Relaxed structures: Y2VAsO8

Films of Y2VAsO8 with (100) faces were cut to different thicknesses. Each has the bulk's composition, and bare surfaces. Indices refer to the conventional cell of the ordered crystal (I-4m2). The in-plane lattice was held at the bulk's, and all atoms relaxed.

The (100) surface of Y2VAsO8 (I-4m2), 3.5 Å film, relaxed in HSE06 (VASP):
12
Lattice="7.0968 0 0 0 6.2842 0 0 0 15.6121" pbc="T T F"
O 0 0.472 6.519
O 3.548 1.113 6.559
As 0 1.57 7.806
O 1.256 2.743 7.806
O 5.841 2.743 7.806
Y 3.548 2.961 7.806
Y 0 4.91 7.806
O 2.259 5.099 7.806
O 4.838 5.099 7.806
V 3.548 6.27 7.806
O 0 0.472 9.093
O 3.548 1.113 9.053

The (100) surface of Y2VAsO8 (I-4m2), 3.5 Å film, relaxed in PBEsol (Quantum ESPRESSO):
12
Lattice="7.0773 0 0 0 6.2574 0 0 0 15.6121" pbc="T T F"
O 0 0.45 6.511
O 3.539 1.133 6.555
As 0 1.546 7.806
O 1.255 2.738 7.806
O 5.822 2.738 7.806
Y 3.539 2.959 7.806
Y 0 4.867 7.806
O 2.248 5.076 7.806
O 4.829 5.076 7.806
V 3.539 6.252 7.806
O 0 0.45 9.101
O 3.539 1.133 9.057

The (100) surface of Y2VAsO8 (I-4m2), 3.5 Å film, relaxed in r2SCAN (VASP):
12
Lattice="7.1013 0 0 0 6.307 0 0 0 15.6121" pbc="T T F"
O 0 0.469 6.511
O 3.551 1.129 6.548
As 0 1.567 7.806
O 1.258 2.75 7.806
O 5.843 2.75 7.806
Y 3.551 2.979 7.806
Y 0 4.916 7.806
O 2.256 5.115 7.806
O 4.845 5.115 7.806
V 3.551 6.298 7.806
O 0 0.469 9.101
O 3.551 1.129 9.064

The (100) surface of Y2VAsO8 (I-4m2), 7.1 Å film, relaxed in HSE06 (VASP):
24
Lattice="7.0968 0 0 0 6.2842 0 0 0 19.1553" pbc="T T F"
O 0 0.365 6.514
O 3.548 1.139 6.578
As 0 1.555 7.677
O 1.267 2.7 7.662
O 5.83 2.7 7.662
O 2.257 5.148 7.707
O 4.84 5.148 7.707
V 3.548 0.005 7.765
Y 0 4.753 7.849
Y 3.548 3.109 7.923
O 0 0.556 9.078
O 3.548 1.101 9.126
O 0 4.243 10.029
O 3.548 3.698 10.078
Y 0 6.251 11.232
Y 3.548 1.611 11.306
O 1.291 2.006 11.449
O 5.806 2.006 11.449
V 0 3.147 11.391
As 3.548 4.697 11.478
O 2.281 5.842 11.493
O 4.816 5.842 11.493
O 3.548 3.507 12.641
O 0 4.281 12.578

The (100) surface of Y2VAsO8 (I-4m2), 7.1 Å film, relaxed in PBEsol (Quantum ESPRESSO):
24
Lattice="7.0773 0 0 0 6.2574 0 0 0 19.1553" pbc="T T F"
O 0 0.354 6.512
O 3.539 1.159 6.58
As 0 1.541 7.682
O 1.269 2.698 7.67
O 5.809 2.698 7.67
O 2.245 5.119 7.706
O 4.833 5.119 7.706
V 3.539 0.008 7.768
Y 3.539 3.098 7.92
Y 0 4.725 7.856
O 0 0.534 9.086
O 3.539 1.105 9.133
O 0 4.233 10.023
O 3.539 3.663 10.069
Y 0 6.227 11.235
Y 3.539 1.596 11.299
O 1.294 1.99 11.45
O 5.783 1.99 11.45
V 0 3.137 11.387
As 3.539 4.67 11.473
O 2.27 5.827 11.486
O 4.807 5.827 11.486
O 3.539 3.483 12.644
O 0 4.288 12.575

The (100) surface of Y2VAsO8 (I-4m2), 7.1 Å film, relaxed in r2SCAN (VASP):
24
Lattice="7.1013 0 0 0 6.307 0 0 0 19.1553" pbc="T T F"
O 0 0.37 6.506
O 3.551 1.159 6.566
As 0 1.557 7.68
O 1.271 2.709 7.667
O 5.83 2.709 7.667
O 2.253 5.162 7.701
O 4.849 5.162 7.701
V 3.551 0.007 7.763
Y 0 4.767 7.843
Y 3.551 3.121 7.913
O 0 0.553 9.084
O 3.551 1.106 9.133
O 0 4.259 10.022
O 3.551 3.706 10.071
Y 0 6.274 11.242
Y 3.551 1.613 11.313
V 0 3.161 11.393
O 1.298 2.009 11.455
O 5.803 2.009 11.455
As 3.551 4.711 11.475
O 2.279 5.862 11.488
O 4.822 5.862 11.488
O 3.551 3.523 12.649
O 0 4.312 12.589

The (100) surface of Y2VAsO8 (I-4m2), 10.6 Å film, relaxed in HSE06 (VASP):
36
Lattice="7.0968 0 0 0 6.2842 0 0 0 22.6984" pbc="T T F"
O 0 0.375 6.54
O 3.548 1.139 6.558
As 0 1.558 7.713
O 1.266 2.705 7.687
O 5.831 2.705 7.687
O 2.258 5.129 7.694
O 4.839 5.129 7.694
V 3.548 6.272 7.74
Y 3.548 3.073 7.887
Y 0 4.774 7.856
O 0 0.561 9.109
O 3.548 1.057 9.105
O 0 4.273 10.05
O 3.548 3.608 10.071
Y 0 0.05 11.349
Y 3.548 1.546 11.349
O 1.303 2.09 11.349
O 5.794 2.09 11.349
V 0 3.173 11.349
As 3.548 4.714 11.349
O 2.258 5.8 11.349
O 4.839 5.8 11.349
O 3.548 3.608 12.627
O 0 4.273 12.649
O 0 0.561 13.589
O 3.548 1.057 13.593
Y 3.548 3.073 14.812
Y 0 4.774 14.843
As 0 1.558 14.985
O 1.266 2.705 15.011
O 5.831 2.705 15.011
O 2.258 5.129 15.004
O 4.839 5.129 15.004
V 3.548 6.272 14.958
O 3.548 1.139 16.14
O 0 0.375 16.158

The (100) surface of Y2VAsO8 (I-4m2), 10.6 Å film, relaxed in PBEsol (Quantum ESPRESSO):
36
Lattice="7.0773 0 0 0 6.2574 0 0 0 22.6984" pbc="T T F"
O 0 0.365 6.542
O 3.539 1.159 6.566
As 0 1.544 7.724
O 1.266 2.704 7.701
O 5.811 2.704 7.701
O 2.246 5.101 7.699
O 4.831 5.101 7.699
V 3.539 6.251 7.749
Y 3.539 3.066 7.892
Y 0 4.744 7.868
O 0 0.54 9.123
O 3.539 1.063 9.119
O 0 4.265 10.047
O 3.539 3.579 10.07
Y 0 0.045 11.349
Y 3.539 1.541 11.349
O 1.307 2.067 11.349
O 5.77 2.067 11.349
V 0 3.156 11.349
As 3.539 4.694 11.349
O 2.246 5.785 11.349
O 4.831 5.785 11.349
O 3.539 3.579 12.628
O 0 4.265 12.651
O 0 0.54 13.575
O 3.539 1.063 13.58
Y 3.539 3.066 14.807
Y 0 4.744 14.831
V 3.539 6.251 14.949
As 0 1.544 14.975
O 1.266 2.704 14.998
O 5.811 2.704 14.998
O 2.246 5.101 14.999
O 4.831 5.101 14.999
O 3.539 1.159 16.132
O 0 0.365 16.156

The (100) surface of Y2VAsO8 (I-4m2), 10.6 Å film, relaxed in r2SCAN (VASP):
36
Lattice="7.1013 0 0 0 6.307 0 0 0 22.6984" pbc="T T F"
O 0 0.379 6.527
O 3.551 1.154 6.546
As 0 1.56 7.711
O 1.27 2.714 7.687
O 5.832 2.714 7.687
O 2.254 5.143 7.688
O 4.848 5.143 7.688
V 3.551 6.298 7.738
Y 0 4.786 7.847
Y 3.551 3.087 7.878
O 0 0.559 9.111
O 3.551 1.065 9.112
O 0 4.294 10.041
O 3.551 3.622 10.066
Y 0 0.048 11.349
Y 3.551 1.553 11.349
O 1.312 2.09 11.349
O 5.789 2.09 11.349
V 0 3.184 11.349
As 3.551 4.731 11.349
O 2.254 5.82 11.349
O 4.847 5.82 11.349
O 3.551 3.622 12.633
O 0 4.294 12.658
O 0 0.559 13.587
O 3.551 1.065 13.587
Y 3.551 3.087 14.821
Y 0 4.786 14.852
As 0 1.56 14.988
O 1.27 2.714 15.011
O 5.832 2.714 15.011
O 2.254 5.143 15.01
O 4.848 5.143 15.01
V 3.551 6.298 14.96
O 0 0.379 16.171
O 3.551 1.154 16.153
